Relaxed structures: amorphous Zn40In36Sn24 oxide

A learned potential made each cell by melting and quenching, and DFT then relaxed it at 0 K.

A cell of the glass, with its volume free (In14O57Sn10Zn16), relaxed in r2SCAN+rVV10:
97
Lattice="10.6586 0 0 0 10.6586 0 0 0 10.6586" pbc="T T T"
Zn 3.049 1.501 0.063
Zn 4.703 8.871 0.225
O 9.187 0.421 0.279
O 7.66 5.299 0.349
Sn 0.435 3.703 0.519
Zn 5.736 5.102 0.681
Zn 2.865 6.074 0.657
O 2.373 4.226 0.85
O 8.93 7.709 0.799
O 5.813 3.103 0.903
Zn 7.799 3.237 1.117
O 6.451 10.463 1.296
O 1.372 7.081 1.549
In 2.136 9.015 1.82
O 4.39 5.707 1.945
Zn 9.823 0.545 2.036
O 3.506 1.641 1.952
O 10.366 4.974 1.968
O 0.373 2.279 2.12
Sn 8.558 6.161 2.083
O 4.19 8.964 2.054
In 5.77 1.49 2.24
O 6.765 7.121 2.25
In 3.751 3.754 2.388
O 8.222 1.835 2.611
In 6.737 9.074 2.831
O 0.737 10.164 2.829
O 7.92 4.434 2.885
Zn 1.77 1.287 3.027
Zn 9.657 3.333 3.139
Zn 4.495 7.285 3.086
In 1.124 5.895 3.387
O 8.655 9.806 3.373
O 5.338 3.056 3.697
O 9.837 6.891 3.658
O 2.623 7.611 3.864
O 2.547 4.417 3.999
O 6.007 0.291 4.104
In 10.259 8.91 4.288
In 8.28 0.923 4.496
Zn 6.936 3.94 4.498
O 5.683 8.211 4.502
O 2.718 1.05 4.714
O 10.273 4.286 4.681
O 10.372 1.237 5.013
In 4.495 1.934 5.195
O 7.369 5.555 5.453
Sn 9.343 5.843 5.522
O 1.118 9.378 5.618
O 7.853 2.593 5.673
O 1.288 6.224 5.741
Sn 2.644 8.027 5.84
Sn 5.92 9.741 5.842
Zn 6.021 6.769 5.917
O 9.235 7.822 5.914
Sn 2.661 4.65 6.01
Sn 1.289 0.718 6.094
O 4.074 6.434 6.243
Zn 10.134 3.032 6.27
O 7.83 10.477 6.256
O 4.397 3.655 6.407
O 3.99 9.597 6.513
O 1.562 2.831 6.566
O 5.565 1.056 6.716
O 6.537 8.285 7.106
O 9.86 4.864 7.232
Sn 7.678 1.533 7.476
Sn 8.54 8.183 7.731
O 9.648 1.759 7.816
O 2.32 7.806 7.797
Zn 0.708 6.085 7.945
O 1.591 0.248 8.002
O 2.42 4.936 8.043
In 4.468 0.321 8.325
O 7.239 3.347 8.283
In 5.242 3.595 8.406
In 3.862 6.56 8.446
Zn 2.026 2.995 8.465
O 7.881 6.481 8.527
O 10.407 7.712 8.471
O 8.797 9.865 8.731
O 6.522 0.779 9.041
O 3.814 2.238 8.985
In 8.766 4.648 9.073
Zn 2.16 9.193 9.09
In 10.556 0.547 9.361
O 5.151 5.341 9.451
O 0.163 5.342 9.87
O 1.24 2.147 10.035
O 6.357 8.661 9.961
O 3.614 10.325 10.034
O 3.379 7.535 10.221
Zn 7.298 7.073 10.287
Sn 7.536 10.246 10.276
O 9.258 3.162 10.513
In 0.069 7.469 10.515
O 0.977 9.461 10.603

A cell of the glass, with its volume free (In16O61Sn10Zn17), relaxed in r2SCAN+rVV10:
104
Lattice="10.982 0 0 0 10.982 0 0 0 10.982" pbc="T T T"
Sn 7.225 10.839 0.162
O 0.238 5.439 0.26
O 0.963 1.36 0.497
In 7.78 4.214 0.528
O 8.355 8.941 0.607
O 5.389 10.337 0.817
O 4.207 2.178 0.881
O 8.634 6.039 1.15
O 9.515 3.279 1.428
O 0.074 9.634 1.375
Sn 3.657 3.957 1.678
In 5.059 7.391 1.655
Sn 1.971 9.292 1.801
O 7.936 0.387 2.009
Zn 4.525 0.59 1.999
O 6.871 3.132 2.121
O 3.062 7.635 2.068
In 10.715 5.156 2.178
O 4.993 5.372 2.193
O 1.721 3.872 2.311
In 1.33 1.725 2.439
Sn 8.405 7.62 2.421
Zn 9.762 10.519 2.408
O 2.654 0.053 2.584
O 6.551 8.44 2.631
Sn 8.494 2.203 2.904
O 10.327 7.135 2.936
O 10.323 1.283 3.1
O 4.001 3.233 3.545
In 6.057 4.176 3.744
O 8.941 9.245 3.662
O 5.177 0.15 3.834
O 1.669 8.862 3.871
In 7.068 10.235 3.857
O 7.665 6.471 4.01
O 10.691 4.436 4.057
Zn 2.929 7.286 4.065
O 8.206 3.572 4.404
O 1.553 1.727 4.519
O 8.131 0.967 4.574
In 10.715 8.491 4.612
In 1.713 3.861 4.661
O 4.609 7.916 4.741
Zn 1.924 10.636 4.784
In 4.216 1.713 4.993
Zn 10.587 1.272 5.083
O 5.522 5.41 5.243
In 9.097 5.369 5.161
O 2.405 5.817 5.163
Zn 4.646 9.688 5.307
O 5.927 2.746 5.413
O 0.122 10.386 5.514
Sn 6.324 7.2 5.588
O 6.583 9.282 5.839
O 10.486 6.857 5.886
O 3.441 0 5.977
Sn 7.75 2.286 6.076
O 3.142 3.042 6.222
O 0.643 4.139 6.491
In 4.378 4.665 6.742
O 7.926 6.634 6.679
O 9.827 1.773 6.811
Sn 1.244 6.089 6.84
O 8.289 4.078 6.998
O 1.458 8.028 7.235
Zn 10.609 10.81 7.414
O 7.139 1.021 7.474
Zn 7.349 10.071 7.538
O 5.393 6.497 7.62
O 9.196 9.531 7.564
In 9.573 7.546 7.795
Zn 3.267 0.072 7.869
Zn 2.187 2.97 7.885
In 10.177 3.722 7.906
O 2.694 5.116 7.979
O 5.512 3.567 8.124
In 6.995 5.224 8.361
O 10.829 5.808 8.42
O 3.746 9.284 8.54
O 1.262 10.745 8.561
O 3.445 1.681 9.04
Zn 7.889 1.745 9.029
Zn 4.27 7.065 9.039
Sn 1.758 8.763 9.095
O 0.78 3.146 9.23
O 8.299 6.655 9.348
O 6.738 9.796 9.424
O 8.876 3.343 9.634
O 10.781 8.286 9.671
In 1.716 5.174 9.885
O 2.549 7.101 9.89
Sn 4.94 2.914 9.969
Zn 2.204 0.708 10.24
Zn 7.224 8.003 10.172
Zn 4.683 9.554 10.197
O 9.12 0.497 10.335
O 6.216 4.59 10.327
O 6.539 1.684 10.414
Zn 9.926 6.576 10.466
O 5.371 7.63 10.618
Zn 10.023 9.73 10.649
In 10.364 2.299 10.69
O 3.468 4.329 10.676
O 2.529 9.787 10.878

A cell of the glass, with its volume free (In16O61Sn10Zn17), relaxed in r2SCAN+rVV10:
104
Lattice="11.0742 0 0 0 11.0742 0 0 0 11.0742" pbc="T T T"
Zn 4.523 4.163 0.13
Zn 3.605 0.678 0.413
Zn 0.937 5.85 0.37
O 8.84 1.123 0.47
In 10.895 2.3 0.706
O 8.073 6.312 0.659
Zn 6.285 7.502 0.723
O 9.166 8.991 0.734
O 1.976 1.786 0.787
In 6.737 1.893 0.909
O 2.684 4.949 0.858
O 5.566 5.554 1.063
O 4.388 8.111 1.271
Zn 9.39 10.678 1.434
O 4.458 2.788 1.597
O 10.758 6.395 1.777
Zn 7.189 4.965 1.965
Sn 2.503 3.313 2.112
Sn 9.094 7.463 2.07
O 11.02 0.329 2.153
O 3.588 10.834 2.206
O 7.643 3.115 2.31
In 3.967 6.171 2.267
Zn 1.806 0.479 2.407
O 0.449 3.352 2.439
O 2.257 7.413 2.428
O 7.116 8.27 2.484
O 6.337 0.669 2.755
In 3.151 9.078 3.198
Zn 7.157 10.018 3.246
Zn 4.553 1.344 3.294
O 8.189 6.053 3.309
In 0.94 6.182 3.414
O 8.74 0.185 3.511
O 2.631 1.954 3.645
O 2.716 4.774 3.6
O 10.061 8.608 3.596
O 5.248 5.896 3.925
Sn 7.5 1.88 3.969
Sn 10.611 10.598 4.046
O 1.583 10.197 4.183
In 6.746 7.193 4.44
In 11.011 3.087 4.495
O 5.745 2.813 4.567
O 10.691 5.113 4.6
Zn 8.758 4.993 4.784
O 8.876 3.013 4.885
O 4.055 8.468 4.947
O 0.181 1.173 5.048
O 7.023 9.163 5.106
In 4.195 4.645 5.199
O 4.34 0.512 5.275
O 1.311 7.03 5.277
In 2.272 0.847 5.414
Zn 10.781 8.122 5.436
O 7.004 0.642 5.736
In 5.219 9.847 5.91
O 7.653 6.015 5.985
O 10.222 9.945 5.986
Sn 5.529 1.932 6.432
Zn 0.468 5.534 6.426
Zn 2.787 7.73 6.351
O 3.849 3.079 6.549
O 11.027 3.581 6.721
O 3.757 6.032 6.718
In 8.255 10.322 6.748
Zn 9.069 2.94 6.899
O 10.304 7.046 6.956
O 7.075 2.95 7.226
O 1.921 0.826 7.417
O 1.577 8.799 7.547
O 9.389 1.008 7.568
Sn 8.529 6.542 7.714
In 0.267 10.806 7.708
O 7.992 8.527 7.772
O 5.159 9.269 7.851
O 4.871 0.993 8.127
Zn 3.195 2.037 8.324
O 9.039 4.58 8.442
O 1.123 5.824 8.372
In 3.216 5.186 8.539
Zn 5.621 7.59 8.69
Sn 0.355 7.739 8.731
In 0.224 3.759 8.814
In 6.75 4.167 8.826
O 6.878 6.209 8.805
O 2.229 3.42 9.123
O 10.462 9.587 9.096
O 7.552 10.881 9.074
O 4.79 4.021 9.364
Sn 5.487 10.543 9.401
Sn 8.743 1.385 9.492
O 3.963 6.947 9.518
O 9.632 7.063 9.514
O 10.688 1.853 9.718
In 8.497 8.93 9.825
O 7.56 2.859 10.21
O 3.541 10.147 10.18
O 6.359 8.778 10.273
Zn 9.236 5.391 10.529
O 1.334 7.635 10.576
Sn 3.208 8.279 10.742
O 10.836 4.351 10.826
O 5.443 0.759 10.917
